Relaxed surfaces of TiLiZn2 (Fm-3m)

Miller indices refer to the conventional cell with roughly a = 6.1 Å. A slab's termination, or an adsorbate's site, needn't be the most stable one. Unless it was free, the lattice is the bulk crystal's, which may come from another functional.

A (110) slab (7 Li, 7 Ti and 14 Zn atoms), relaxed in PBEsol:
28
Lattice="4.3154 0 0 0 6.1029 0 0 0 27.6462" pbc="T T F"
Li 0 3.051 7.131
Ti 0 0 7.397
Zn 2.158 1.447 7.453
Zn 2.158 4.656 7.453
Zn 0 1.551 9.454
Ti 2.158 3.051 9.511
Zn 0 4.552 9.454
Li 2.158 0 9.592
Ti 0 0 11.634
Zn 2.158 1.529 11.691
Li 0 3.051 11.652
Zn 2.158 4.574 11.691
Li 2.158 0 13.823
Zn 0 1.502 13.823
Ti 2.158 3.051 13.823
Zn 0 4.601 13.823
Ti 0 0 16.012
Zn 2.158 1.529 15.955
Li 0 3.051 15.995
Zn 2.158 4.574 15.955
Li 2.158 0 18.054
Ti 2.158 3.051 18.135
Zn 0 1.551 18.192
Zn 0 4.552 18.192
Ti 0 0 20.249
Zn 2.158 1.447 20.193
Zn 2.158 4.656 20.193
Li 0 3.051 20.515

A (111) slab (8 Li, 8 Ti and 16 Zn atoms), relaxed in PBEsol:
32
Lattice="4.3154 0 0 0 7.4745 0 0 0 28.794" pbc="T T F"
Li 0 2.49 7.23
Zn 2.158 1.193 8.368
Zn 0 4.992 8.47
Ti 2.158 3.665 9.075
Ti 0 0.026 9.202
Zn 2.158 6.189 9.724
Zn 0 2.494 9.977
Li 2.158 1.208 10.918
Li 0 5 10.944
Zn 2.158 3.697 11.709
Zn 0 0.026 11.818
Ti 2.158 6.203 12.54
Ti 0 2.508 12.631
Zn 2.158 1.212 13.524
Zn 0 5.009 13.593
Li 0 0.009 14.423
Li 2.158 3.729 14.371
Zn 2.158 6.202 15.201
Zn 0 2.526 15.27
Ti 2.158 1.229 16.163
Ti 0 5.009 16.254
Zn 2.158 3.711 16.976
Zn 0 0.04 17.085
Li 2.158 6.212 17.85
Li 0 2.529 17.876
Zn 2.158 1.243 18.817
Zn 0 5.022 19.07
Ti 2.158 3.711 19.592
Ti 0 0.072 19.719
Zn 2.158 6.22 20.324
Zn 0 2.544 20.426
Li 2.158 1.247 21.564

A (331) slab (16 Li, 16 Ti and 32 Zn atoms), relaxed in PBEsol:
64
Lattice="4.3154 0 0 0 18.8104 0 0 0 25.9008" pbc="T T F"
Li 0 3.086 7.236
Zn 2.158 1.394 7.809
Zn 0 10.779 7.972
Ti 0 0.054 8.117
Ti 2.158 9.388 8.089
Li 2.158 6.322 8.468
Zn 0 7.95 8.46
Zn 2.158 17.455 8.452
Li 0 15.805 8.567
Zn 0 4.953 9.196
Zn 2.158 14.303 9.185
Ti 2.158 3.406 9.435
Zn 2.158 11.471 9.568
Ti 0 12.868 9.565
Zn 0 2.004 9.801
Li 2.158 0.51 10.241
Li 0 9.903 10.274
Zn 2.158 8.333 10.422
Zn 0 17.795 10.475
Ti 2.158 16.323 10.788
Ti 0 6.949 10.863
Zn 2.158 5.443 11.115
Zn 0 14.857 11.267
Li 0 3.97 11.581
Li 2.158 13.351 11.574
Zn 2.158 2.495 11.914
Zn 0 11.933 11.995
Ti 2.158 10.397 12.116
Ti 0 0.975 12.252
Zn 2.158 18.277 12.598
Zn 0 8.909 12.665
Li 2.158 7.422 12.938
Li 0 16.833 12.963
Zn 2.158 15.346 13.236
Zn 0 5.979 13.303
Ti 2.158 4.47 13.649
Ti 0 13.858 13.785
Zn 2.158 12.322 13.906
Zn 0 2.95 13.987
Li 2.158 1.475 14.319
Li 0 10.904 14.327
Zn 2.158 9.398 14.633
Zn 0 0.002 14.786
Ti 2.158 17.307 15.038
Ti 0 7.932 15.113
Zn 2.158 6.46 15.426
Zn 0 15.922 15.479
Li 2.158 14.352 15.627
Li 0 4.936 15.66
Zn 2.158 3.441 16.1
Ti 2.158 11.387 16.336
Zn 0 12.784 16.332
Ti 0 2.039 16.466
Zn 2.158 0.492 16.704
Zn 0 9.953 16.715
Li 2.158 8.45 17.333
Zn 0 6.801 17.449
Zn 2.158 16.305 17.441
Li 0 17.934 17.433
Ti 2.158 5.392 17.784
Ti 0 14.868 17.811
Zn 2.158 13.477 17.929
Zn 0 4.051 18.092
Li 2.158 2.359 18.665

A (100) slab (5 Li, 5 Ti and 10 Zn atoms), relaxed in PBEsol with the first 8 atoms held:
20
Lattice="4.3154 0 0 0 4.3154 0 0 0 28.4315" pbc="T T F"
Li 0 0 11.927
Ti 2.158 2.158 11.927
Zn 2.158 0 13.453
Zn 0 2.158 13.453
Ti 0 0 14.979
Li 2.158 2.158 14.979
Zn 2.158 0 16.504
Zn 0 2.158 16.504
Zn 2.158 0 7.341
Zn 0 2.158 7.341
Ti 0 0 8.883
Li 2.158 2.158 8.862
Zn 2.158 0 10.427
Zn 0 2.158 10.427
Li 0 0 18.019
Ti 2.158 2.158 18.04
Zn 2.158 0 19.586
Zn 0 2.158 19.586
Ti 0 0 20.959
Li 2.158 2.158 21.216

A (221) slab (11 Li, 11 Ti and 22 Zn atoms), relaxed in PBEsol:
44
Lattice="4.3154 0 0 0 12.9462 0 0 0 25.8886" pbc="T T F"
Zn 2.158 1.385 7.619
Li 2.158 6.573 7.729
Ti 0 0.011 7.884
Zn 2.158 11.566 8.422
Zn 0 4.96 8.493
Li 0 9.955 8.619
Ti 2.158 3.631 8.988
Zn 0 2.218 9.2
Zn 2.158 8.664 9.467
Ti 0 7.147 9.854
Li 2.158 0.741 9.999
Zn 0 12.166 10.326
Zn 2.158 5.797 10.403
Ti 2.158 10.827 10.919
Li 0 4.291 10.981
Zn 0 9.33 11.366
Zn 2.158 2.869 11.491
Ti 0 1.405 11.86
Li 2.158 7.928 11.928
Zn 0 6.536 12.422
Zn 2.158 0.018 12.472
Ti 2.158 5.035 12.944
Li 0 11.508 12.944
Zn 2.158 10.051 13.416
Zn 0 3.534 13.467
Li 2.158 2.141 13.961
Ti 0 8.665 14.029
Zn 2.158 7.2 14.398
Zn 0 0.739 14.523
Li 0 5.779 14.908
Ti 2.158 12.189 14.97
Zn 2.158 4.272 15.486
Zn 0 10.849 15.563
Li 2.158 9.328 15.889
Ti 0 2.923 16.034
Zn 2.158 1.405 16.421
Zn 0 7.851 16.688
Ti 2.158 6.438 16.901
Li 0 0.114 17.27
Zn 0 5.109 17.395
Zn 2.158 11.45 17.467
Ti 0 10.058 18.005
Li 2.158 3.497 18.16
Zn 2.158 8.684 18.27

A (211) slab (9 Li, 9 Ti and 18 Zn atoms), relaxed in PBEsol:
36
Lattice="4.3154 0 0 0 10.5705 0 0 0 24.666" pbc="T T F"
Li 0 5.341 7.203
Ti 0 0.01 7.527
Zn 0 2.647 7.462
Zn 0 8.005 7.596
Li 2.158 1.677 8.55
Zn 2.158 4.282 8.484
Zn 2.158 9.545 8.48
Ti 2.158 6.966 8.631
Ti 0 3.589 9.809
Zn 0 0.957 9.914
Zn 0 6.189 9.856
Li 0 8.849 9.935
Ti 2.158 10.541 11.007
Zn 2.158 2.646 11.08
Li 2.158 5.26 11.087
Zn 2.158 7.9 11.088
Li 0 1.762 12.333
Zn 0 4.382 12.322
Ti 0 7.047 12.333
Zn 0 9.712 12.344
Zn 2.158 0.878 13.585
Zn 2.158 6.194 13.578
Li 2.158 8.834 13.579
Ti 2.158 3.553 13.659
Li 0 5.245 14.731
Zn 0 2.566 14.752
Zn 0 7.905 14.81
Ti 0 10.505 14.857
Ti 2.158 7.128 16.035
Li 2.158 1.846 16.116
Zn 2.158 4.549 16.186
Zn 2.158 9.812 16.182
Ti 0 3.514 17.139
Zn 0 6.089 17.07
Zn 0 0.877 17.204
Li 0 8.753 17.463
